Relaxed structures: ScBiS3

In ScBiS3, every Bi atom was replaced by As, Y, In or Sb. Each began in the structure of ScBiS3, and the atoms and the lattice relaxed within its symmetry.

ScBiS3 (R3c), relaxed in r2SCAN (our DFT code):
{"group": "R3c", "cell": {"a": 6.83, "c": 17.818}, "sites": [["Bi", "6a", 0, 0, 0.0006], ["S", "18b", 0.015, 0.3947, 0.0609], ["Sc", "6a", 0, 0, 0.3005]]}

ScBiS3 (R3c), relaxed in LDA (VASP):
{"group": "R3c", "cell": {"a": 6.721, "c": 17.45}, "sites": [["Bi", "6a", 0, 0, 0.0029], ["S", "18b", 0.0129, 0.3944, 0.06], ["Sc", "6a", 0, 0, 0.301]]}

ScBiS3 (R3c), relaxed in BLYP (SIESTA):
{"group": "R3c", "cell": {"a": 6.971, "c": 18.255}, "sites": [["Bi", "6a", 0, 0, 0.002], ["S", "18b", 0.0124, 0.3979, 0.0604], ["Sc", "6a", 0, 0, 0.3006]]}

ScAsS3 (R3c), relaxed in PBEsol (our DFT code):
{"group": "R3c", "cell": {"a": 6.527, "c": 18.123}, "sites": [["As", "6a", 0, 0, 0.4742], ["S", "18b", 0.0246, 0.3864, 0.0682], ["Sc", "6a", 0, 0, 0.3049]]}

ScAsS3 (R3c), relaxed in LDA (VASP):
{"group": "R3c", "cell": {"a": 6.45, "c": 17.614}, "sites": [["As", "6a", 0, 0, 0.4787], ["S", "18b", 0.0177, 0.3071, 0.4008], ["Sc", "6a", 0, 0, 0.3028]]}

ScAsS3 (R3c), relaxed in BLYP (SIESTA):
{"group": "R3c", "cell": {"a": 6.807, "c": 19.105}, "sites": [["As", "6a", 0, 0, 0.0278], ["S", "18b", 0.075, 0.3518, 0.2648], ["Sc", "6a", 0, 0, 0.1939]]}

ScYS3 (R3c), relaxed in PBEsol (our DFT code):
{"group": "R3c", "cell": {"a": 6.625, "c": 17.645}, "sites": [["S", "18b", 0.0469, 0.3496, 0.2726], ["Sc", "6a", 0, 0, 0.1993], ["Y", "6a", 0, 0, 0.4992]]}

ScYS3 (R3c), relaxed in LDA (VASP):
{"group": "R3c", "cell": {"a": 6.573, "c": 17.509}, "sites": [["S", "18b", 0.0466, 0.3488, 0.2726], ["Sc", "6a", 0, 0, 0.1991], ["Y", "6a", 0, 0, 0.4992]]}

ScYS3 (R3c), relaxed in BLYP (SIESTA):
{"group": "R3c", "cell": {"a": 6.782, "c": 18.152}, "sites": [["S", "18b", 0.045, 0.3507, 0.2719], ["Sc", "6a", 0, 0, 0.2006], ["Y", "6a", 0, 0, 0.4997]]}

ScInS3 (R3c), relaxed in r2SCAN (our DFT code):
{"group": "R3c", "cell": {"a": 6.537, "c": 17.672}, "sites": [["In", "6a", 0, 0, 0.499], ["S", "18b", 0.0331, 0.3555, 0.2724], ["Sc", "6a", 0, 0, 0.1999]]}

ScInS3 (R3c), relaxed in PBEsol (our DFT code):
{"group": "R3c", "cell": {"a": 6.493, "c": 17.524}, "sites": [["In", "6a", 0, 0, 0.4985], ["S", "18b", 0.035, 0.3547, 0.2726], ["Sc", "6a", 0, 0, 0.1997]]}

ScInS3 (R3c), relaxed in LDA (VASP):
{"group": "R3c", "cell": {"a": 6.442, "c": 17.391}, "sites": [["In", "6a", 0, 0, 0.4986], ["S", "18b", 0.0347, 0.3538, 0.2727], ["Sc", "6a", 0, 0, 0.1995]]}

ScInS3 (R3c), relaxed in BLYP (SIESTA):
{"group": "R3c", "cell": {"a": 6.7, "c": 18.072}, "sites": [["In", "6a", 0, 0, 0.0052], ["S", "18b", 0.0193, 0.313, 0.3931], ["Sc", "6a", 0, 0, 0.2994]]}

ScSbS3 (R3c), relaxed in r2SCAN (our DFT code):
{"group": "R3c", "cell": {"a": 6.855, "c": 18.07}, "sites": [["S", "18b", 0.0755, 0.3525, 0.2682], ["Sb", "6a", 0, 0, 0.0137], ["Sc", "6a", 0, 0, 0.1978]]}

ScSbS3 (R3c), relaxed in PBEsol (our DFT code):
{"group": "R3c", "cell": {"a": 6.723, "c": 17.537}, "sites": [["S", "18b", 0.0589, 0.3527, 0.2703], ["Sb", "6a", 0, 0, 0.0057], ["Sc", "6a", 0, 0, 0.1994]]}

ScSbS3 (R3c), relaxed in LDA (VASP):
{"group": "R3c", "cell": {"a": 6.665, "c": 17.339}, "sites": [["S", "18b", 0.0563, 0.3516, 0.271], ["Sb", "6a", 0, 0, 0.0032], ["Sc", "6a", 0, 0, 0.1997]]}

ScSbS3 (R3c), relaxed in BLYP (SIESTA):
{"group": "R3c", "cell": {"a": 6.953, "c": 18.271}, "sites": [["S", "18b", 0.0687, 0.3499, 0.2699], ["Sb", "6a", 0, 0, 0.0074], ["Sc", "6a", 0, 0, 0.1991]]}

ScInS3 (R3c), held on the lattice of ScBiS3, relaxed in r2SCAN (our DFT code):
{"group": "R3c", "cell": {"a": 6.83, "c": 17.819}, "sites": [["In", "6a", 0, 0, 0.0023], ["S", "18b", 0.0074, 0.3059, 0.3937], ["Sc", "6a", 0, 0, 0.3006]]}

ScInS3 (R3c), held on the lattice of ScBiS3, relaxed in PBEsol (our DFT code):
{"group": "R3c", "cell": {"a": 6.767, "c": 17.62}, "sites": [["In", "6a", 0, 0, 0.4977], ["S", "18b", 0.0365, 0.3599, 0.273], ["Sc", "6a", 0, 0, 0.1995]]}

ScInS3 (R3c), held on the lattice of ScBiS3, relaxed in LDA (VASP):
{"group": "R3c", "cell": {"a": 6.721, "c": 17.45}, "sites": [["In", "6a", 0, 0, 0.4975], ["S", "18b", 0.0362, 0.3591, 0.2729], ["Sc", "6a", 0, 0, 0.1998]]}

ScInS3 (R3c), held on the lattice of ScBiS3, relaxed in BLYP (SIESTA):
{"group": "R3c", "cell": {"a": 6.972, "c": 18.259}, "sites": [["In", "6a", 0, 0, 0.4944], ["S", "18b", 0.0407, 0.3578, 0.2742], ["Sc", "6a", 0, 0, 0.199]]}
